Orthorhombic Ba3SiBr2 from first principles

Ba3SiBr2 was modelled from Ba3SiCl2 (Immm; itself a constructed crystal) by replacing Cl by Br.

The geometry is from r2SCAN (VASP, 520 eV cutoff) under symmetry constraints. Values from PBEsol (VASP) and the machine-learned potential PET-MAD-S 1.6 follow a separate relaxation.

Computing times, on virtual CPUs of a shared Intel Xeon server
Method | k-points | One run
r2SCAN (VASP) | 8×8×8 | not given
r2SCAN (GPAW) | 8×8×8 | 20 min on 8 CPUs
PBEsol (VASP) | 8×8×8 | not given
Hartree-Fock (VASP) | 5×5×5 | not given
PET-MAD-S 1.6 | n/a | under 1 s on 1 CPU
One run is the wall time to compute the 6-atom cell from scratch, at fixed geometry with those k-points, plus any analysis of its bands, orbitals and charges, which differs between methods.

The formation energy's elemental references include the Br2 molecule.

The crystal is orthorhombic, Immm (No. 71), with a = 4.856 Å, b = 6.702 Å, c = 14.542 Å. Its sites are Si 2d (0, 1/2, 0); Br 4j (1/2, 0, 0.1700); Ba 2a (0, 0, 0), 4i (0, 0, 0.3518). Ba has 4 Br at 3.37 to 3.59 and 2 Si at 3.25 to 3.35 Å.

Band gap (eV): r2SCAN gives 0.07, PBEsol gives 0.00
Formation energy (eV/atom): r2SCAN gives −1.584, PBEsol gives −1.395, PET-MAD-S 1.6 gives −1.615
Volume per atom (Å³): r2SCAN gives 39.44, PBEsol gives 36.98, PET-MAD-S 1.6 gives 39.38
Bulk modulus (GPa): PET-MAD-S 1.6 gives 23

The r2SCAN gap is so narrow that the bands may be crossed or inverted.

At 0 K, PET-MAD-S 1.6 finds no imaginary vibration in a supercell of 48 atoms.